Relaxed structures from a DFT study of interstitial O at the coincidence interface of tetragonal MoSi2(110) with bcc Ta(110)

They can include metastable forms and reference structures, such as a clean host or a free molecule. Learned potentials proposed many of the starting structures, and made any amorphous part.

A periodic cell (Mo36OSi72Ta56), relaxed in r2SCAN with the first 32 atoms held:
165
Lattice="-4.5389 7.8367 0 -9.0132 -7.8367 0 0 0 23.0665" pbc="T T T"
Ta -7.262 -4.161 19.727
Ta -6.916 -1.426 19.727
Ta -9.531 -0.243 19.727
Ta -9.186 2.493 19.727
Ta -10.165 -5.786 19.816
Ta -9.807 -2.971 19.803
Ta -4.37 -2.616 19.803
Ta -12.435 -1.868 19.816
Ta -1.448 -0.834 19.837
Ta -4.012 0.199 19.816
Ta -12.077 0.948 19.803
Ta -6.64 1.302 19.803
Ta -3.717 3.084 19.837
Ta -6.282 4.118 19.816
Si -9.293 -4.247 22.044
Si -4.885 -1.34 22.044
Si -11.562 -0.328 22.044
Si -7.155 2.578 22.044
Si -7.066 -5.446 22.104
Si -4.842 -4.059 22.104
Mo -7.089 -2.794 22.148
Si -9.336 -1.528 22.104
Si -7.111 -0.141 22.104
Si -2.608 -0.109 22.122
Mo -9.358 1.125 22.148
Si -2.557 2.359 22.122
Si -4.878 3.809 22.122
Si -4.826 6.277 22.122
Mo -9.31 -6.772 22.207
Mo -11.579 -2.854 22.207
Mo -4.868 1.185 22.207
Mo -7.137 5.104 22.207
Si -8.202 -6.078 1.316
Mo -10.458 -4.77 1.321
Mo -5.953 -4.753 1.29
Si -8.206 -3.465 1.292
Si -10.472 -2.16 1.315
Si -5.97 -2.123 1.292
Mo -12.727 -0.851 1.321
Mo -8.223 -0.835 1.289
Mo -3.718 -0.818 1.322
Si -10.475 0.454 1.292
Si -5.974 0.491 1.315
Si -1.45 0.474 1.327
Si -8.24 1.796 1.292
Si -3.713 1.776 1.327
Mo -5.988 3.101 1.321
Si -8.243 4.409 1.316
Si -3.72 4.392 1.327
Si -5.982 5.694 1.327
Mo -9.33 -6.713 3.579
Si -7.065 -5.399 3.57
Si -9.347 -4.106 3.57
Si -4.839 -4.108 3.57
Mo -11.599 -2.794 3.577
Mo -7.087 -2.794 3.569
Si -9.334 -1.48 3.568
Si -4.826 -1.483 3.571
Si -11.617 -0.187 3.571
Si -7.109 -0.19 3.568
Si -2.59 -0.189 3.573
Mo -9.356 1.124 3.569
Mo -4.844 1.124 3.577
Si -7.096 2.436 3.57
Si -2.571 2.437 3.572
Si -4.859 3.73 3.572
Mo -7.113 5.043 3.579
Si -4.84 6.356 3.573
Si -8.212 -6.066 5.838
Mo -10.463 -4.754 5.826
Mo -5.951 -4.754 5.839
Si -8.199 -3.442 5.837
Si -5.973 -2.151 5.838
Si -10.48 -2.148 5.83
Mo -12.732 -0.837 5.828
Mo -8.22 -0.836 5.836
Mo -3.708 -0.835 5.828
Si -10.467 0.479 5.838
Si -5.96 0.476 5.829
Si -1.434 0.477 5.834
Si -8.242 1.77 5.837
Si -3.722 1.769 5.83
Mo -5.977 3.082 5.826
Si -8.229 4.394 5.838
Si -3.705 4.396 5.83
Si -5.993 5.689 5.833
Mo -9.317 -6.733 8.085
Si -7.067 -5.424 8.118
Si -9.335 -4.12 8.098
Si -4.832 -4.086 8.116
Mo -11.589 -2.811 8.081
Mo -7.086 -2.796 8.118
Si -9.335 -1.506 8.107
Si -4.836 -1.472 8.088
Si -11.602 -0.2 8.088
Si -7.103 -0.167 8.107
Si -2.571 -0.187 8.083
Mo -9.352 1.123 8.118
Mo -4.848 1.138 8.08
Si -7.102 2.448 8.097
Si -2.574 2.423 8.069
Si -4.85 3.741 8.068
Mo -7.121 5.06 8.084
Si -4.853 6.35 8.083
Mo -10.462 -4.817 10.26
Mo -5.948 -4.755 10.331
Mo -12.714 -0.878 10.267
Mo -8.218 -0.836 10.321
Mo -3.723 -0.794 10.266
Si -3.757 1.821 10.303
Mo -5.975 3.144 10.258
Si -3.667 4.344 10.303
Si -8.164 -6.202 10.429
Si -8.207 -3.486 10.391
Si -10.412 -2.256 10.409
Si -5.971 -2.115 10.369
Si -10.464 0.441 10.37
Si -1.426 0.397 10.377
Si -6.024 0.584 10.406
Si -8.228 1.812 10.389
Si -8.272 4.53 10.426
Si -5.999 5.769 10.376
Ta -2.617 1.184 12.639
Ta -5.386 2.016 12.65
Ta -4.816 4.98 12.639
Ta -9.031 -7.764 12.664
Ta -8.625 -4.945 12.688
Ta -11.06 -3.689 12.65
Ta -2.876 -1.746 12.662
Ta -10.922 -0.969 12.668
Ta -5.526 -0.704 12.667
Ta -7.823 3.273 12.686
Ta -5.791 -3.39 12.756
Ta -8.364 -2.203 12.769
Ta -8.085 0.53 12.769
Ta -10.658 1.718 12.756
O -3.717 3.082 13.01
Ta -10.137 -5.856 15.073
Ta -7.251 -4.191 15.117
Ta -9.816 -3.047 15.136
Ta -4.332 -2.527 15.103
Ta -12.422 -1.925 15.071
Ta -6.916 -1.407 15.111
Ta -1.447 -0.836 15.068
Ta -9.531 -0.264 15.112
Ta -4.025 0.253 15.07
Ta -12.115 0.856 15.104
Ta -6.631 1.375 15.136
Ta -9.196 2.519 15.116
Ta -3.717 3.083 15.072
Ta -6.31 4.184 15.072
Ta -8.71 -5.023 17.404
Ta -11.286 -3.896 17.449
Ta -5.777 -3.354 17.409
Ta -8.385 -2.231 17.411
Ta -2.872 -1.679 17.421
Ta -10.98 -1.098 17.401
Ta -5.468 -0.572 17.401
Ta -0.023 0.009 17.421
Ta -8.062 0.562 17.412
Ta -2.586 1.131 17.405
Ta -10.67 1.685 17.409
Ta -5.161 2.227 17.448
Ta -7.737 3.353 17.403
Ta -4.848 5.035 17.405

A periodic cell (Mo36OSi72Ta56), relaxed in r2SCAN with the first 32 atoms held:
165
Lattice="-4.5389 7.8367 0 -9.0132 -7.8367 0 0 0 23.0665" pbc="T T T"
Ta -7.262 -4.161 19.727
Ta -6.916 -1.426 19.727
Ta -9.531 -0.243 19.727
Ta -9.186 2.493 19.727
Ta -10.165 -5.786 19.816
Ta -9.807 -2.971 19.803
Ta -4.37 -2.616 19.803
Ta -12.435 -1.868 19.816
Ta -1.448 -0.834 19.837
Ta -4.012 0.199 19.816
Ta -12.077 0.948 19.803
Ta -6.64 1.302 19.803
Ta -3.717 3.084 19.837
Ta -6.282 4.118 19.816
Si -9.293 -4.247 22.044
Si -4.885 -1.34 22.044
Si -11.562 -0.328 22.044
Si -7.155 2.578 22.044
Si -7.066 -5.446 22.104
Si -4.842 -4.059 22.104
Mo -7.089 -2.794 22.148
Si -9.336 -1.528 22.104
Si -7.111 -0.141 22.104
Si -2.608 -0.109 22.122
Mo -9.358 1.125 22.148
Si -2.557 2.359 22.122
Si -4.878 3.809 22.122
Si -4.826 6.277 22.122
Mo -9.31 -6.772 22.207
Mo -11.579 -2.854 22.207
Mo -4.868 1.185 22.207
Mo -7.137 5.104 22.207
Si -8.213 -6.08 1.314
Mo -10.47 -4.771 1.321
Mo -5.964 -4.754 1.289
Si -8.217 -3.465 1.291
Si -10.483 -2.161 1.316
Si -5.981 -2.124 1.293
Mo -12.739 -0.854 1.321
Mo -8.233 -0.836 1.29
Mo -3.73 -0.819 1.321
Si -10.486 0.452 1.291
Si -5.985 0.49 1.315
Si -1.462 0.472 1.325
Si -8.251 1.794 1.294
Si -3.725 1.775 1.328
Mo -6 3.099 1.321
Si -8.254 4.408 1.314
Si -3.731 4.391 1.326
Si -5.994 5.693 1.327
Mo -9.352 -6.715 3.574
Si -7.086 -5.4 3.565
Si -9.37 -4.108 3.568
Si -4.859 -4.109 3.568
Mo -11.621 -2.797 3.578
Mo -7.108 -2.796 3.568
Si -9.356 -1.482 3.569
Si -4.848 -1.485 3.57
Si -11.638 -0.19 3.569
Si -7.13 -0.191 3.571
Si -2.613 -0.192 3.571
Mo -9.377 1.123 3.568
Mo -4.867 1.122 3.579
Si -7.117 2.434 3.572
Si -2.594 2.435 3.57
Si -4.881 3.727 3.575
Mo -7.135 5.04 3.578
Si -4.863 6.352 3.57
Si -8.245 -6.069 5.825
Mo -10.496 -4.759 5.823
Mo -5.982 -4.755 5.834
Si -8.23 -3.44 5.832
Si -10.513 -2.151 5.835
Si -6.005 -2.151 5.84
Mo -12.767 -0.838 5.821
Mo -8.252 -0.837 5.838
Mo -3.741 -0.839 5.829
Si -10.498 0.475 5.835
Si -5.993 0.474 5.839
Si -1.471 0.471 5.816
Si -8.273 1.768 5.839
Si -3.758 1.767 5.833
Mo -6.01 3.08 5.833
Si -8.26 4.392 5.84
Si -3.738 4.393 5.834
Si -6.025 5.683 5.834
Mo -9.367 -6.734 8.064
Si -7.111 -5.418 8.081
Si -9.38 -4.111 8.081
Si -4.872 -4.088 8.119
Mo -11.629 -2.82 8.075
Mo -7.128 -2.788 8.115
Si -9.381 -1.506 8.118
Si -4.88 -1.471 8.098
Si -11.644 -0.212 8.073
Si -7.147 -0.166 8.121
Si -2.619 -0.195 8.077
Mo -9.398 1.125 8.119
Mo -4.894 1.135 8.093
Si -7.149 2.447 8.103
Si -2.625 2.424 8.067
Si -4.885 3.729 8.091
Mo -7.16 5.05 8.094
Si -4.89 6.338 8.078
Mo -12.762 -0.891 10.239
Si -8.258 -6.18 10.282
Mo -10.502 -4.803 10.251
Mo -6.024 -4.751 10.305
Mo -8.273 -0.834 10.333
Mo -3.774 -0.792 10.272
Si -1.483 0.406 10.333
Si -10.555 0.45 10.333
Si -3.776 1.834 10.343
Mo -6.04 3.13 10.288
Si -8.268 -3.485 10.374
Si -10.47 -2.278 10.448
Si -6.037 -2.101 10.383
Si -6.056 0.598 10.44
Si -8.325 1.822 10.434
Si -3.713 4.307 10.362
Si -8.316 4.524 10.447
Si -6.036 5.764 10.374
Ta -0.184 -0.08 12.627
Ta -2.583 1.162 12.634
Ta -4.841 5.006 12.645
Ta -8.539 -5.015 12.654
Ta -11.233 -3.823 12.651
Ta -8.334 -2.219 12.743
Ta -2.857 -1.73 12.688
Ta -10.9 -0.958 12.666
Ta -5.418 -0.641 12.697
Ta -10.237 1.81 12.722
Ta -5.105 2.173 12.681
Ta -7.681 3.303 12.729
Ta -5.711 -3.346 12.756
Ta -7.859 0.505 12.775
O -12.018 0.925 13.015
Ta -10.129 -5.852 15.058
Ta -7.188 -4.178 15.101
Ta -9.792 -3.061 15.074
Ta -4.297 -2.512 15.124
Ta -12.399 -1.95 15.055
Ta -6.874 -1.4 15.106
Ta -1.427 -0.834 15.115
Ta -9.453 -0.275 15.101
Ta -3.976 0.292 15.084
Ta -12.065 0.857 15.075
Ta -6.537 1.398 15.135
Ta -3.666 3.096 15.089
Ta -6.244 4.204 15.095
Ta -9.104 2.542 15.154
Ta -9.016 -7.818 17.449
Ta -8.679 -5.019 17.386
Ta -11.263 -3.89 17.416
Ta -5.766 -3.345 17.411
Ta -8.387 -2.233 17.392
Ta -2.863 -1.678 17.444
Ta -10.965 -1.085 17.39
Ta -5.447 -0.561 17.406
Ta -8.028 0.564 17.418
Ta -2.556 1.134 17.413
Ta -10.633 1.694 17.419
Ta -5.117 2.238 17.443
Ta -7.704 3.359 17.414
Ta -4.825 5.045 17.409

A periodic cell (Mo36OSi72Ta56), relaxed in r2SCAN with the first 32 atoms held:
165
Lattice="-4.5389 7.8367 0 -9.0132 -7.8367 0 0 0 23.0665" pbc="T T T"
Ta -7.262 -4.161 19.727
Ta -6.916 -1.426 19.727
Ta -9.531 -0.243 19.727
Ta -9.186 2.493 19.727
Ta -10.165 -5.786 19.816
Ta -9.807 -2.971 19.803
Ta -4.37 -2.616 19.803
Ta -12.435 -1.868 19.816
Ta -1.448 -0.834 19.837
Ta -4.012 0.199 19.816
Ta -12.077 0.948 19.803
Ta -6.64 1.302 19.803
Ta -3.717 3.084 19.837
Ta -6.282 4.118 19.816
Si -9.293 -4.247 22.044
Si -4.885 -1.34 22.044
Si -11.562 -0.328 22.044
Si -7.155 2.578 22.044
Si -7.066 -5.446 22.104
Si -4.842 -4.059 22.104
Mo -7.089 -2.794 22.148
Si -9.336 -1.528 22.104
Si -7.111 -0.141 22.104
Si -2.608 -0.109 22.122
Mo -9.358 1.125 22.148
Si -2.557 2.359 22.122
Si -4.878 3.809 22.122
Si -4.826 6.277 22.122
Mo -9.31 -6.772 22.207
Mo -11.579 -2.854 22.207
Mo -4.868 1.185 22.207
Mo -7.137 5.104 22.207
Si -8.208 -6.079 1.316
Mo -10.464 -4.77 1.321
Mo -5.959 -4.753 1.289
Si -8.211 -3.465 1.292
Si -10.477 -2.16 1.316
Si -5.976 -2.123 1.293
Mo -12.733 -0.852 1.321
Mo -8.228 -0.835 1.289
Mo -3.724 -0.818 1.321
Si -10.481 0.453 1.291
Si -5.979 0.49 1.315
Si -1.456 0.473 1.327
Si -8.245 1.795 1.292
Si -3.718 1.775 1.328
Mo -5.993 3.1 1.32
Si -8.249 4.409 1.315
Si -3.726 4.392 1.327
Si -5.988 5.693 1.327
Mo -9.341 -6.715 3.578
Si -7.076 -5.399 3.569
Si -9.358 -4.107 3.57
Si -4.851 -4.109 3.569
Mo -11.611 -2.795 3.577
Mo -7.098 -2.795 3.568
Si -9.345 -1.481 3.569
Si -4.837 -1.483 3.571
Si -11.627 -0.188 3.569
Si -7.119 -0.19 3.569
Si -2.6 -0.19 3.574
Mo -9.367 1.123 3.567
Mo -4.854 1.123 3.578
Si -7.107 2.434 3.569
Si -2.582 2.436 3.572
Si -4.87 3.728 3.572
Mo -7.125 5.042 3.577
Si -4.852 6.355 3.571
Si -8.229 -6.066 5.836
Mo -10.48 -4.755 5.823
Mo -5.968 -4.755 5.836
Si -8.214 -3.441 5.837
Si -5.99 -2.15 5.839
Si -10.496 -2.148 5.832
Mo -12.75 -0.836 5.826
Mo -8.236 -0.836 5.835
Mo -3.723 -0.837 5.828
Si -10.483 0.478 5.834
Si -5.975 0.475 5.837
Si -1.452 0.478 5.834
Si -8.258 1.769 5.836
Si -3.739 1.768 5.833
Mo -5.995 3.082 5.825
Si -8.248 4.393 5.833
Si -3.721 4.394 5.828
Si -6.01 5.686 5.83
Mo -9.346 -6.727 8.083
Si -7.091 -5.424 8.114
Si -9.355 -4.122 8.088
Si -4.855 -4.084 8.115
Mo -11.604 -2.825 8.074
Mo -7.106 -2.794 8.117
Si -9.356 -1.507 8.108
Si -4.858 -1.47 8.094
Si -11.622 -0.201 8.083
Si -7.122 -0.167 8.116
Si -2.594 -0.185 8.085
Mo -9.374 1.125 8.113
Mo -4.868 1.135 8.084
Si -7.128 2.443 8.089
Si -2.6 2.425 8.078
Si -4.866 3.727 8.073
Mo -7.143 5.053 8.083
Si -4.873 6.341 8.066
Mo -12.746 -0.887 10.213
Mo -10.469 -4.814 10.275
Mo -5.979 -4.742 10.325
Mo -8.244 -0.839 10.327
Mo -3.75 -0.777 10.27
Mo -6.017 3.123 10.258
Si -3.71 4.317 10.331
Si -6.046 5.758 10.327
Si -8.178 -6.219 10.446
Si -8.243 -3.489 10.364
Si -10.464 -2.28 10.399
Si -6.011 -2.103 10.385
Si -1.415 0.387 10.383
Si -10.498 0.456 10.352
Si -6.036 0.602 10.428
Si -8.269 1.818 10.385
Si -3.753 1.842 10.353
Si -8.31 4.53 10.433
Ta -10.675 -0.918 12.618
Ta -2.553 1.14 12.646
Ta -5.028 4.897 12.572
Ta -8.971 -7.784 12.675
Ta -8.669 -4.939 12.675
Ta -11.29 -3.807 12.662
Ta -8.278 -2.23 12.746
Ta -2.896 -1.72 12.67
Ta -5.477 -0.661 12.689
Ta -10.64 1.753 12.743
Ta -5.144 2.105 12.668
Ta -7.755 3.279 12.685
Ta -5.731 -3.383 12.767
Ta -7.997 0.547 12.759
O -12.393 -1.866 13.05
Ta -10.145 -5.856 15.044
Ta -7.244 -4.19 15.095
Ta -9.798 -3.056 15.114
Ta -4.319 -2.523 15.118
Ta -12.41 -1.939 15.076
Ta -6.887 -1.397 15.11
Ta -1.449 -0.836 15.108
Ta -9.478 -0.258 15.109
Ta -3.991 0.284 15.069
Ta -12.071 0.881 15.118
Ta -6.585 1.386 15.113
Ta -9.167 2.53 15.105
Ta -3.709 3.072 15.098
Ta -6.29 4.181 15.075
Ta -9.011 -7.826 17.437
Ta -8.704 -5.021 17.388
Ta -11.295 -3.889 17.431
Ta -5.774 -3.352 17.408
Ta -8.382 -2.234 17.409
Ta -2.872 -1.681 17.441
Ta -10.954 -1.088 17.416
Ta -5.453 -0.567 17.401
Ta -8.037 0.568 17.406
Ta -2.563 1.131 17.402
Ta -10.651 1.691 17.408
Ta -5.14 2.23 17.435
Ta -7.731 3.351 17.398
Ta -4.858 5.035 17.429

A periodic cell (Mo36OSi72Ta56), relaxed in r2SCAN with the first 32 atoms held:
165
Lattice="-4.5389 7.8367 0 -9.0132 -7.8367 0 0 0 23.0665" pbc="T T T"
Ta -7.262 -4.161 19.727
Ta -6.916 -1.426 19.727
Ta -9.531 -0.243 19.727
Ta -9.186 2.493 19.727
Ta -10.165 -5.786 19.816
Ta -9.807 -2.971 19.803
Ta -4.37 -2.616 19.803
Ta -12.435 -1.868 19.816
Ta -1.448 -0.834 19.837
Ta -4.012 0.199 19.816
Ta -12.077 0.948 19.803
Ta -6.64 1.302 19.803
Ta -3.717 3.084 19.837
Ta -6.282 4.118 19.816
Si -9.293 -4.247 22.044
Si -4.885 -1.34 22.044
Si -11.562 -0.328 22.044
Si -7.155 2.578 22.044
Si -7.066 -5.446 22.104
Si -4.842 -4.059 22.104
Mo -7.089 -2.794 22.148
Si -9.336 -1.528 22.104
Si -7.111 -0.141 22.104
Si -2.608 -0.109 22.122
Mo -9.358 1.125 22.148
Si -2.557 2.359 22.122
Si -4.878 3.809 22.122
Si -4.826 6.277 22.122
Mo -9.31 -6.772 22.207
Mo -11.579 -2.854 22.207
Mo -4.868 1.185 22.207
Mo -7.137 5.104 22.207
Si -8.21 -6.082 1.315
Mo -10.465 -4.774 1.321
Mo -5.96 -4.757 1.289
Si -8.213 -3.469 1.29
Si -10.479 -2.165 1.315
Si -5.977 -2.126 1.292
Mo -12.735 -0.856 1.32
Mo -8.23 -0.838 1.289
Mo -3.726 -0.821 1.321
Si -10.482 0.45 1.29
Si -5.98 0.488 1.314
Si -1.457 0.47 1.325
Si -8.246 1.792 1.292
Si -3.72 1.772 1.327
Mo -5.995 3.097 1.321
Si -8.25 4.406 1.313
Si -3.727 4.388 1.325
Si -5.99 5.69 1.327
Mo -9.344 -6.72 3.577
Si -7.079 -5.406 3.566
Si -9.362 -4.114 3.57
Si -4.853 -4.115 3.568
Mo -11.614 -2.803 3.577
Mo -7.101 -2.801 3.567
Si -9.349 -1.489 3.565
Si -4.839 -1.49 3.569
Si -11.632 -0.196 3.567
Si -7.121 -0.197 3.566
Si -2.603 -0.196 3.571
Mo -9.369 1.117 3.566
Mo -4.857 1.117 3.578
Si -7.108 2.429 3.57
Si -2.585 2.43 3.572
Si -4.873 3.721 3.574
Mo -7.127 5.035 3.577
Si -4.855 6.347 3.569
Si -8.233 -6.076 5.834
Mo -10.485 -4.765 5.828
Mo -5.97 -4.765 5.833
Si -8.219 -3.452 5.833
Si -10.504 -2.161 5.832
Si -5.993 -2.161 5.834
Mo -12.756 -0.849 5.821
Mo -8.24 -0.846 5.831
Mo -3.727 -0.846 5.827
Si -10.489 0.466 5.826
Si -5.978 0.467 5.834
Si -1.456 0.468 5.828
Si -8.26 1.76 5.832
Si -3.744 1.76 5.834
Mo -5.996 3.072 5.831
Si -8.247 4.384 5.835
Si -3.728 4.382 5.834
Si -6.014 5.675 5.83
Mo -9.349 -6.741 8.078
Si -7.098 -5.432 8.108
Si -9.358 -4.131 8.094
Si -4.859 -4.096 8.106
Mo -11.619 -2.828 8.084
Mo -7.106 -2.813 8.107
Si -9.366 -1.523 8.094
Si -4.859 -1.484 8.085
Si -11.637 -0.215 8.07
Si -7.126 -0.184 8.1
Si -2.597 -0.2 8.074
Mo -9.386 1.118 8.1
Mo -4.877 1.126 8.092
Si -7.132 2.435 8.099
Si -2.607 2.418 8.083
Si -4.873 3.713 8.105
Mo -7.141 5.036 8.092
Si -4.883 6.332 8.065
Mo -12.759 -0.917 10.236
Mo -10.461 -4.824 10.268
Mo -5.989 -4.765 10.33
Mo -8.231 -0.835 10.261
Mo -3.745 -0.797 10.258
Si -10.533 0.4 10.3
Mo -6.05 3.098 10.312
Si -8.184 -6.221 10.424
Si -8.218 -3.459 10.407
Si -10.446 -2.296 10.4
Si -5.998 -2.108 10.369
Si -1.442 0.373 10.353
Si -6.01 0.545 10.402
Si -8.328 1.81 10.354
Si -3.752 1.82 10.36
Si -3.713 4.297 10.386
Si -8.317 4.526 10.423
Si -6.026 5.731 10.355
Ta -11.166 -1.111 12.603
Ta -2.558 1.136 12.646
Ta -9.055 -7.697 12.67
Ta -8.623 -4.91 12.664
Ta -11.28 -3.868 12.674
Ta -5.799 -3.381 12.742
Ta -2.84 -1.712 12.675
Ta -5.381 -0.672 12.687
Ta -7.683 0.695 12.663
Ta -10.555 1.662 12.726
Ta -5.071 2.218 12.7
Ta -7.758 3.358 12.704
Ta -4.842 5.076 12.659
Ta -8.422 -2.127 12.76
O -9.432 -0.189 13.104
Ta -10.126 -5.842 15.064
Ta -7.237 -4.183 15.068
Ta -9.829 -3.051 15.1
Ta -4.321 -2.517 15.101
Ta -12.431 -1.928 15.082
Ta -6.866 -1.377 15.097
Ta -1.432 -0.814 15.107
Ta -9.493 -0.25 15.122
Ta -3.978 0.29 15.085
Ta -12.104 0.874 15.104
Ta -6.543 1.426 15.117
Ta -9.142 2.563 15.112
Ta -3.686 3.103 15.11
Ta -6.26 4.222 15.079
Ta -9.017 -7.806 17.438
Ta -8.686 -5.003 17.384
Ta -11.281 -3.894 17.436
Ta -5.777 -3.345 17.4
Ta -8.387 -2.212 17.402
Ta -2.873 -1.674 17.439
Ta -10.986 -1.099 17.424
Ta -5.451 -0.562 17.404
Ta -8.017 0.585 17.429
Ta -2.563 1.135 17.415
Ta -10.646 1.686 17.403
Ta -5.126 2.245 17.44
Ta -7.726 3.366 17.405
Ta -4.842 5.055 17.413

A periodic cell (Mo36OSi72Ta56), relaxed in r2SCAN with the first 32 atoms held:
165
Lattice="-4.5389 7.8367 0 -9.0132 -7.8367 0 0 0 23.0665" pbc="T T T"
Ta -7.262 -4.161 19.727
Ta -6.916 -1.426 19.727
Ta -9.531 -0.243 19.727
Ta -9.186 2.493 19.727
Ta -10.165 -5.786 19.816
Ta -9.807 -2.971 19.803
Ta -4.37 -2.616 19.803
Ta -12.435 -1.868 19.816
Ta -1.448 -0.834 19.837
Ta -4.012 0.199 19.816
Ta -12.077 0.948 19.803
Ta -6.64 1.302 19.803
Ta -3.717 3.084 19.837
Ta -6.282 4.118 19.816
Si -9.293 -4.247 22.044
Si -4.885 -1.34 22.044
Si -11.562 -0.328 22.044
Si -7.155 2.578 22.044
Si -7.066 -5.446 22.104
Si -4.842 -4.059 22.104
Mo -7.089 -2.794 22.148
Si -9.336 -1.528 22.104
Si -7.111 -0.141 22.104
Si -2.608 -0.109 22.122
Mo -9.358 1.125 22.148
Si -2.557 2.359 22.122
Si -4.878 3.809 22.122
Si -4.826 6.277 22.122
Mo -9.31 -6.772 22.207
Mo -11.579 -2.854 22.207
Mo -4.868 1.185 22.207
Mo -7.137 5.104 22.207
Si -8.2 -6.073 1.315
Mo -10.455 -4.765 1.321
Mo -5.951 -4.748 1.29
Si -8.203 -3.46 1.292
Si -10.469 -2.156 1.314
Si -5.968 -2.118 1.292
Mo -12.724 -0.847 1.319
Mo -8.22 -0.83 1.29
Mo -3.716 -0.813 1.321
Si -10.473 0.458 1.29
Si -5.971 0.496 1.316
Si -1.448 0.478 1.327
Si -8.237 1.8 1.289
Si -3.71 1.781 1.327
Mo -5.985 3.106 1.32
Si -8.241 4.414 1.315
Si -3.717 4.396 1.326
Si -5.981 5.699 1.325
Mo -9.326 -6.704 3.577
Si -7.061 -5.388 3.568
Si -9.343 -4.098 3.571
Si -4.835 -4.097 3.567
Mo -11.594 -2.785 3.576
Mo -7.082 -2.785 3.569
Si -9.329 -1.471 3.567
Si -4.822 -1.473 3.571
Si -11.613 -0.179 3.566
Si -7.104 -0.181 3.569
Si -2.586 -0.179 3.573
Mo -9.351 1.134 3.564
Mo -4.839 1.134 3.578
Si -7.09 2.446 3.566
Si -2.566 2.446 3.574
Si -4.854 3.739 3.57
Mo -7.109 5.052 3.576
Si -4.838 6.363 3.566
Si -8.207 -6.051 5.834
Mo -10.455 -4.743 5.828
Mo -5.946 -4.74 5.836
Si -8.192 -3.425 5.84
Si -10.471 -2.139 5.83
Si -5.969 -2.134 5.839
Mo -12.729 -0.824 5.818
Mo -8.214 -0.82 5.834
Mo -3.702 -0.821 5.828
Si -10.457 0.495 5.822
Si -5.952 0.49 5.836
Si -1.429 0.492 5.835
Si -8.234 1.785 5.824
Si -3.716 1.783 5.833
Mo -5.969 3.098 5.823
Si -8.223 4.411 5.835
Si -3.697 4.407 5.829
Si -5.987 5.702 5.829
Si -11.613 -0.217 8.022
Mo -9.31 -6.714 8.089
Si -7.065 -5.393 8.112
Si -9.328 -4.104 8.102
Si -4.821 -4.06 8.114
Mo -11.583 -2.799 8.074
Mo -7.083 -2.773 8.119
Si -9.332 -1.486 8.119
Si -4.826 -1.453 8.092
Si -2.568 -0.165 8.081
Si -7.09 -0.148 8.118
Mo -9.335 1.144 8.101
Mo -4.841 1.159 8.084
Si -2.573 2.445 8.086
Si -7.084 2.476 8.078
Si -4.833 3.754 8.074
Mo -7.109 5.081 8.08
Si -4.849 6.364 8.084
Si -10.582 0.523 10.164
Mo -10.432 -4.791 10.275
Mo -5.942 -4.714 10.312
Mo -12.694 -0.872 10.256
Mo -8.199 -0.79 10.319
Mo -3.719 -0.756 10.266
Si -8.163 1.899 10.326
Mo -5.973 3.173 10.259
Si -8.188 -3.453 10.4
Si -10.452 -2.28 10.44
Si -5.974 -2.062 10.366
Si -1.417 0.418 10.355
Si -6.002 0.646 10.447
Si -3.733 1.876 10.371
Si -3.68 4.349 10.355
Si -8.283 4.562 10.441
Si -6.011 5.789 10.37
Si -8.166 -6.179 10.479
O -9.798 0.144 11.69
Ta -2.593 1.11 12.65
Ta -4.873 5.026 12.647
Ta -9.049 -7.757 12.679
Ta -8.711 -4.921 12.706
Ta -5.822 -3.388 12.732
Ta -2.902 -1.761 12.67
Ta -5.517 -0.66 12.675
Ta -5.168 2.146 12.671
Ta -7.807 3.255 12.679
Ta -2.323 3.947 12.691
Ta -8.44 -2.219 12.79
Ta -11.078 -1.108 12.847
Ta -8.047 0.55 12.817
Ta -10.729 1.734 12.84
Ta -7.269 -4.202 15.085
Ta -9.87 -3.078 15.122
Ta -4.354 -2.54 15.097
Ta -6.925 -1.404 15.095
Ta -1.477 -0.843 15.097
Ta -4.03 0.26 15.062
Ta -12.14 0.839 15.13
Ta -6.611 1.388 15.115
Ta -1.171 1.96 15.078
Ta -9.207 2.516 15.101
Ta -3.742 3.056 15.093
Ta -6.307 4.185 15.055
Ta -3.463 5.859 15.102
Ta -9.543 -0.289 15.164
Ta -8.714 -5.026 17.389
Ta -5.788 -3.36 17.398
Ta -8.4 -2.245 17.407
Ta -2.892 -1.691 17.43
Ta -10.996 -1.116 17.419
Ta -5.476 -0.578 17.391
Ta -0.031 0.012 17.44
Ta -8.054 0.559 17.417
Ta -2.597 1.114 17.408
Ta -10.673 1.678 17.415
Ta -5.161 2.224 17.431
Ta -7.75 3.346 17.391
Ta -2.293 3.919 17.435
Ta -4.867 5.036 17.406
